Relaxed structures: P3121 BaZnO2(10-10) on I41/amd HfSiO4(100)

1 cell of BaZnO2(10-10) on 1 of HfSiO4(100), with [1-210] along [001]; the film is strained by +1.7% and −2.1% in the plane and +0.3% along its normal. The learned potential PET-MAD placed the film on the substrate, for up to three pairs of terminations. DFT then relaxed up to 6 Å on each side of the interface, with the rest of the substrate held and the rest of the film rigid, and the same atoms of each slab alone.

The interface (12 Ba, 12 Hf, 72 O, 12 Si and 12 Zn atoms), relaxed in r2SCAN+rVV10:
120
Lattice="5.9625 0 0 0 6.557 0 0 0 53.76" pbc="T T F"
O 5.711 0.001 7.397
O 4.722 3.277 7.397
O 1.109 2.094 8.448
O 1.108 4.462 8.448
O 3.361 5.371 8.448
O 3.362 1.182 8.45
Si 5.926 3.277 8.454
Si 4.507 6.555 8.454
Hf 3.05 3.277 8.631
Hf 1.419 6.556 8.63
O 4.947 3.279 9.803
O 5.487 6.555 9.802
O 2.587 3.279 10.65
O 1.883 6.555 10.651
Hf 5.941 0 11.854
O 4.043 1.214 11.865
O 0.427 2.063 11.866
Si 1.5 3.277 11.863
Hf 4.493 3.279 11.854
O 0.428 4.492 11.867
O 4.044 5.342 11.865
Si 2.972 6.556 11.862
O 1.904 0 13.077
O 2.567 3.279 13.077
O 5.549 0 13.929
O 4.886 3.279 13.929
Hf 1.491 0 15.143
Si 4.472 0 15.143
O 3.395 1.213 15.143
O 1.077 2.065 15.143
Si 0 3.279 15.143
Hf 2.981 3.279 15.143
O 1.077 4.492 15.143
O 3.395 5.344 15.143
O 5.549 0 16.356
O 4.886 3.279 16.356
O 1.904 0 17.208
O 2.567 3.279 17.208
Hf 0 0 18.421
Si 2.981 0 18.421
O 4.058 1.213 18.421
O 0.414 2.065 18.421
Si 1.491 3.279 18.421
Hf 4.472 3.279 18.421
O 0.414 4.492 18.421
O 4.058 5.344 18.421
O 1.904 0 19.634
O 2.567 3.279 19.634
O 5.549 0 20.486
O 4.886 3.279 20.486
Hf 1.497 0.008 21.695
Si 4.449 0.005 21.663
O 3.377 1.21 21.666
O 1.057 2.066 21.699
Hf 2.977 3.276 21.716
Si 5.936 3.28 21.731
O 1.047 4.506 21.727
O 3.389 5.346 21.706
O 5.514 0.045 22.895
O 4.855 3.246 22.943
O 2.528 3.228 23.735
O 1.899 0.05 23.791
O 0.379 4.508 24.812
Si 1.458 3.293 24.931
Hf 5.874 6.539 24.855
O 0.391 2.036 25.033
O 4.017 5.364 25.021
Si 2.873 6.523 25.102
O 3.987 1.174 25.225
Hf 4.424 3.287 25.157
O 2.471 3.342 26.195
O 1.677 6.386 26.226
O 5.191 3.563 26.985
Zn 0.461 5.016 27.619
Ba 1.022 1.817 27.872
O 5.232 6.46 28.104
Ba 3.942 4.034 29.207
O 1.365 4.33 29.153
Zn 4.321 0.707 29.627
O 2.637 1.597 29.907
O 5.578 2.083 30.444
Zn 1.292 2.963 30.652
Ba 1.075 6.219 30.972
O 4.428 5.895 31.094
O 2.224 3.791 32.067
Ba 4.018 1.882 32.643
Zn 3.584 5.162 32.641
O 2.251 6.532 33.275
O 4.458 4.351 34.144
Ba 1.123 4.064 34.384
Zn 1.351 0.788 34.763
O 5.57 1.598 34.785
O 2.59 2.164 35.585
Zn 4.335 2.973 35.61
Ba 4.104 6.255 35.99
O 1.477 5.969 36.225
O 5.238 3.784 37.097
Ba 1.037 1.882 37.733
Zn 0.603 5.162 37.731
O 5.233 6.532 38.365
O 1.477 4.351 39.234
Ba 4.104 4.064 39.474
Zn 4.332 0.788 39.853
O 2.589 1.598 39.875
O 5.572 2.164 40.675
Zn 1.353 2.973 40.7
Ba 1.123 6.255 41.08
O 4.458 5.969 41.316
O 2.341 3.784 42.158
Ba 3.98 1.784 42.726
Zn 3.529 5.221 42.848
O 2.156 0.044 43.397
O 4.451 4.75 44.51
Ba 1.155 4.179 44.632
O 5.569 1.82 44.906
Zn 1.278 0.852 45.063
Zn 4.222 3.103 45.358
O 2.663 2.189 45.62
O 1.513 5.966 46.289
Ba 3.954 6.552 46.359

The strained slab of P3121 BaZnO2(10-10) alone (12 Ba, 24 O and 12 Zn atoms), relaxed in r2SCAN+rVV10:
48
Lattice="5.9625 0 0 0 6.557 0 0 0 33.6" pbc="T T F"
O 5.278 3.619 7.174
Ba 1.089 2.025 7.516
Zn 0.202 5.097 7.811
O 5.572 0.207 8.366
O 1.467 4.357 9.095
Ba 3.988 4.003 9.433
Zn 4.349 0.816 9.728
O 2.602 1.635 9.719
O 5.547 2.189 10.633
Zn 1.301 2.991 10.574
Ba 1.111 6.296 10.921
O 4.407 5.988 11.175
O 2.237 3.795 12.04
Ba 3.985 1.891 12.699
Zn 3.55 5.17 12.697
O 2.217 6.541 13.332
O 4.424 4.36 14.201
Ba 1.089 4.073 14.441
Zn 1.317 0.797 14.82
O 5.536 1.607 14.841
O 2.556 2.173 15.642
Zn 4.301 2.982 15.667
Ba 4.07 6.263 16.046
O 1.443 5.978 16.282
O 5.204 3.793 17.154
Ba 1.003 1.891 17.79
Zn 0.569 5.17 17.788
O 5.199 6.541 18.422
O 1.443 4.36 19.291
Ba 4.071 4.073 19.531
Zn 4.298 0.797 19.91
O 2.555 1.607 19.931
O 5.538 2.173 20.732
Zn 1.319 2.982 20.757
Ba 1.089 6.263 21.137
O 4.425 5.978 21.372
O 2.307 3.793 22.214
Ba 3.946 1.792 22.782
Zn 3.495 5.23 22.905
O 2.123 0.053 23.453
O 4.417 4.758 24.567
Ba 1.121 4.187 24.688
O 5.536 1.829 24.962
Zn 1.244 0.861 25.119
Zn 4.188 3.111 25.414
O 2.629 2.198 25.677
O 1.479 5.975 26.346
Ba 3.92 0.004 26.416

The interface (12 Ba, 12 Hf, 72 O, 12 Si and 12 Zn atoms), relaxed in r2SCAN+rVV10:
120
Lattice="5.9625 0 0 0 6.557 0 0 0 53.76" pbc="T T F"
O 5.711 0.001 7.043
O 4.722 3.277 7.043
O 3.362 1.182 8.097
O 1.109 2.094 8.095
Si 5.926 3.277 8.1
O 1.108 4.462 8.094
O 3.361 5.371 8.095
Si 4.507 6.555 8.1
Hf 3.05 3.277 8.277
Hf 1.419 6.556 8.277
O 4.947 3.279 9.449
O 5.487 6.555 9.448
O 2.587 3.279 10.296
O 1.883 6.555 10.297
Hf 5.941 0 11.5
O 4.043 1.214 11.511
O 0.427 2.063 11.512
Si 1.5 3.277 11.509
Hf 4.493 3.279 11.5
O 0.428 4.492 11.513
O 4.044 5.342 11.512
Si 2.972 6.556 11.508
O 1.904 0 12.723
O 2.567 3.279 12.723
O 5.549 0 13.575
O 4.886 3.279 13.575
Hf 1.491 0 14.789
Si 4.472 0 14.789
O 3.395 1.213 14.789
O 1.077 2.065 14.789
Si 0 3.279 14.789
Hf 2.981 3.279 14.789
O 1.077 4.492 14.789
O 3.395 5.344 14.789
O 5.549 0 16.002
O 4.886 3.279 16.002
O 1.904 0 16.854
O 2.567 3.279 16.854
Hf 0 0 18.067
Si 2.981 0 18.067
O 4.058 1.213 18.067
O 0.414 2.065 18.067
Si 1.491 3.279 18.067
Hf 4.472 3.279 18.067
O 0.414 4.492 18.067
O 4.058 5.344 18.067
O 1.904 0 19.28
O 2.567 3.279 19.28
O 5.549 0 20.132
O 4.886 3.279 20.132
Hf 1.496 0.002 21.34
O 3.391 1.21 21.325
O 3.391 5.344 21.334
Si 4.461 6.556 21.329
O 1.054 2.063 21.361
Hf 2.98 3.277 21.351
Si 5.937 3.279 21.373
O 1.056 4.495 21.37
O 5.521 0.003 22.565
O 4.842 3.276 22.572
O 1.934 0.024 23.403
O 2.545 3.24 23.402
Si 1.411 3.233 24.549
O 0.361 4.476 24.53
O 0.294 2.047 24.553
Hf 5.941 6.527 24.56
Si 2.872 6.534 24.742
Hf 4.388 3.258 24.753
O 3.993 5.342 24.77
O 4.025 1.143 24.916
O 2.36 3.141 25.843
O 1.679 6.544 25.83
O 4.901 3.464 26.719
Zn 0.809 3.258 27.289
Zn 3.738 4.599 27.833
Ba 3.162 1.37 28.077
O 2 4.309 28.367
O 0.715 1.723 28.508
O 4.526 5.819 29.034
Zn 5.787 0.617 29.769
Ba 0.184 3.877 30.094
O 4.277 1.89 30.459
O 0.603 6.372 31.363
Ba 3.267 6.061 31.555
Zn 3.493 2.759 31.984
O 1.783 3.616 32.131
O 4.733 4.168 32.823
Zn 0.515 4.977 32.848
Ba 0.284 1.702 33.227
O 3.62 1.416 33.463
O 1.418 5.788 34.335
Zn 2.745 0.609 34.969
Ba 3.18 3.886 34.971
O 1.413 1.979 35.603
O 3.619 6.355 36.472
Ba 0.285 6.068 36.712
Zn 0.512 2.792 37.091
O 4.732 3.602 37.113
O 1.752 4.168 37.913
Zn 3.496 4.977 37.938
Ba 3.265 1.702 38.318
O 0.639 1.416 38.553
O 4.399 5.788 39.425
Zn 5.727 0.609 40.059
Ba 0.198 3.886 40.061
O 4.394 1.979 40.693
O 0.629 6.341 41.553
Ba 3.263 6.057 41.797
Zn 3.499 2.782 42.188
O 1.763 3.62 42.228
O 4.724 4.15 43.009
Zn 0.487 4.977 43.025
Ba 0.302 1.701 43.396
O 3.599 1.404 43.614
O 1.343 5.737 44.563
Ba 3.089 3.878 45.142
Zn 2.792 0.604 45.184
O 1.407 1.887 45.791
O 3.898 6.074 46.272
Ba 0.247 6.45 46.754

The strained slab of P3121 BaZnO2(10-10) alone (12 Ba, 24 O and 12 Zn atoms), relaxed in r2SCAN+rVV10:
48
Lattice="5.9625 0 0 0 6.557 0 0 0 33.6" pbc="T T F"
O 4.578 3.264 6.904
Zn 0.405 3.025 7.164
O 1.816 4.059 7.832
Zn 3.61 4.575 7.829
Ba 3.177 1.409 8.007
O 0.69 1.53 8.424
O 4.304 5.759 9.118
Zn 5.688 0.568 9.729
Ba 0.203 3.872 9.94
O 4.28 1.931 10.393
O 0.542 6.333 11.302
Ba 3.224 6.069 11.551
Zn 3.466 2.769 11.916
O 1.736 3.597 12.033
O 4.692 4.156 12.758
Zn 0.474 4.965 12.783
Ba 0.243 1.69 13.162
O 3.579 1.404 13.398
O 1.377 5.776 14.27
Zn 2.705 0.597 14.904
Ba 3.139 3.874 14.906
O 1.372 1.967 15.538
O 3.579 6.343 16.407
Ba 0.244 6.056 16.647
Zn 0.471 2.78 17.026
O 4.691 3.59 17.048
O 1.711 4.156 17.848
Zn 3.455 4.965 17.873
Ba 3.224 1.69 18.253
O 0.598 1.404 18.488
O 4.359 5.776 19.36
Zn 5.686 0.597 19.994
Ba 0.158 3.874 19.996
O 4.353 1.967 20.628
O 0.588 6.329 21.488
Ba 3.222 6.045 21.732
Zn 3.458 2.77 22.123
O 1.722 3.608 22.163
O 4.684 4.138 22.944
Zn 0.446 4.965 22.96
Ba 0.262 1.689 23.331
O 3.558 1.392 23.549
O 1.302 5.725 24.498
Zn 2.751 0.592 25.119
Ba 3.048 3.866 25.077
O 1.366 1.875 25.727
O 3.857 6.062 26.207
Ba 0.206 6.438 26.689

The interface (12 Ba, 12 Hf, 72 O, 12 Si and 12 Zn atoms), relaxed in r2SCAN+rVV10:
120
Lattice="5.9625 0 0 0 6.557 0 0 0 53.76" pbc="T T F"
O 5.711 0.001 6.587
O 4.722 3.277 6.587
O 3.362 1.182 7.64
O 1.109 2.094 7.639
Si 5.926 3.277 7.644
O 1.108 4.462 7.638
O 3.361 5.371 7.638
Si 4.507 6.555 7.644
Hf 3.05 3.277 7.821
Hf 1.419 6.556 7.821
O 4.947 3.279 8.993
O 5.487 6.555 8.992
O 2.587 3.279 9.84
O 1.883 6.555 9.841
Hf 5.941 0 11.044
Hf 4.493 3.279 11.044
O 4.043 1.214 11.056
O 0.427 2.063 11.056
Si 1.5 3.277 11.053
O 0.428 4.492 11.057
O 4.044 5.342 11.056
Si 2.972 6.556 11.052
O 1.904 0 12.267
O 2.567 3.279 12.267
O 5.549 0 13.119
O 4.886 3.279 13.119
Hf 1.491 0 14.333
Si 4.472 0 14.333
O 3.395 1.213 14.333
O 1.077 2.065 14.333
Si 0 3.279 14.333
Hf 2.981 3.279 14.333
O 1.077 4.492 14.333
O 3.395 5.344 14.333
O 5.549 0 15.546
O 4.886 3.279 15.546
O 1.904 0 16.398
O 2.567 3.279 16.398
Hf 0 0 17.611
Si 2.981 0 17.611
O 4.058 1.213 17.611
O 0.414 2.065 17.611
Si 1.491 3.279 17.611
Hf 4.472 3.279 17.611
O 0.414 4.492 17.611
O 4.058 5.344 17.611
O 1.904 0 18.825
O 2.567 3.279 18.825
O 5.549 0 19.676
O 4.886 3.279 19.676
Si 4.439 0.002 20.844
O 3.371 1.21 20.871
O 1.039 2.057 20.924
Hf 2.969 3.28 20.904
Si 5.918 3.276 20.934
O 1.034 4.498 20.902
O 3.376 5.347 20.855
Hf 1.49 6.552 20.884
O 4.825 3.276 22.136
O 5.495 6.556 22.082
O 2.486 3.347 22.92
O 1.904 6.506 22.977
Hf 5.854 0.037 24.038
Si 1.382 3.364 24.089
O 0.34 2.098 24.16
O 0.25 4.532 24.152
Si 2.807 0.014 24.348
O 3.935 1.212 24.304
Hf 4.351 3.286 24.424
O 3.989 5.429 24.543
O 2.404 3.416 25.335
O 1.542 0.056 25.38
O 4.862 3.036 26.369
Ba 1.276 2.119 27.1
O 3.081 0.507 27.833
Ba 4.618 5.218 27.898
Zn 4.235 2.014 28.014
O 3.02 3.357 28.805
O 5.481 1.392 29.423
Ba 2.048 0.926 30.13
O 0.415 5.09 30.142
Zn 2.135 4.269 30.212
Zn 5.193 6.505 30.881
O 3.491 5.585 31.034
Ba 4.913 3.226 31.375
O 2.261 2.979 31.756
O 0.017 0.685 32.524
Zn 1.344 2.062 33.158
Ba 1.778 5.34 33.16
O 0.011 3.433 33.793
O 2.218 1.252 34.662
Ba 4.846 0.965 34.902
Zn 5.073 4.246 35.281
O 3.33 5.056 35.302
O 0.35 5.622 36.103
Zn 2.094 6.431 36.127
Ba 1.864 3.155 36.507
O 5.199 2.87 36.743
O 2.998 0.685 37.615
Zn 4.325 2.062 38.248
Ba 4.76 5.34 38.251
O 2.993 3.433 38.883
O 5.199 1.252 39.752
Ba 1.864 0.965 39.992
Zn 2.092 4.246 40.371
O 0.349 5.056 40.392
O 3.331 5.622 41.193
Zn 5.078 6.436 41.241
Ba 4.837 3.133 41.629
O 2.14 2.877 41.854
O 5.889 0.722 42.759
Ba 1.805 5.322 43.245
Zn 1.332 2.071 43.428
O 5.916 3.442 44.056
O 2.298 1.151 44.758
Ba 4.791 1.234 45.17
Zn 5.22 4.627 45.336
O 3.438 5.166 45.327
Zn 2.017 6.179 45.996
O 0.233 5.934 46.252

The strained slab of P3121 BaZnO2(10-10) alone (12 Ba, 24 O and 12 Zn atoms), relaxed in r2SCAN+rVV10:
48
Lattice="5.9625 0 0 0 6.557 0 0 0 33.6" pbc="T T F"
Ba 2.148 1.93 6.923
O 5.767 2.329 7.34
O 3.312 6.498 7.879
Zn 4.708 1.232 8.478
Ba 4.981 4.514 8.544
O 3.229 2.65 9.093
O 5.506 0.444 10.053
Ba 2.203 0.135 10.274
Zn 2.375 3.419 10.627
O 0.65 4.247 10.653
O 3.66 4.776 11.42
Zn 5.395 5.619 11.483
Ba 5.165 2.341 11.863
O 2.528 2.06 12.097
O 0.344 6.415 12.967
Zn 1.672 1.236 13.601
Ba 2.106 4.514 13.603
O 0.339 2.607 14.235
O 2.546 0.425 15.104
Ba 5.173 0.138 15.344
Zn 5.401 3.419 15.723
O 3.658 4.229 15.745
O 0.678 4.795 16.545
Zn 2.422 5.605 16.57
Ba 2.192 2.329 16.95
O 5.527 2.043 17.185
O 3.326 6.415 18.057
Zn 4.653 1.236 18.691
Ba 5.087 4.514 18.693
O 3.32 2.607 19.325
O 5.527 0.425 20.195
Ba 2.192 0.138 20.434
Zn 2.419 3.419 20.814
O 0.676 4.229 20.835
O 3.659 4.795 21.635
Zn 5.406 5.609 21.683
Ba 5.165 2.306 22.071
O 2.468 2.05 22.297
O 0.254 6.452 23.202
Ba 2.133 4.495 23.687
Zn 1.659 1.245 23.871
O 0.281 2.615 24.498
O 2.625 0.325 25.2
Ba 5.119 0.407 25.613
Zn 5.548 3.801 25.778
O 3.765 4.339 25.77
Zn 2.344 5.352 26.439
O 0.56 5.108 26.695
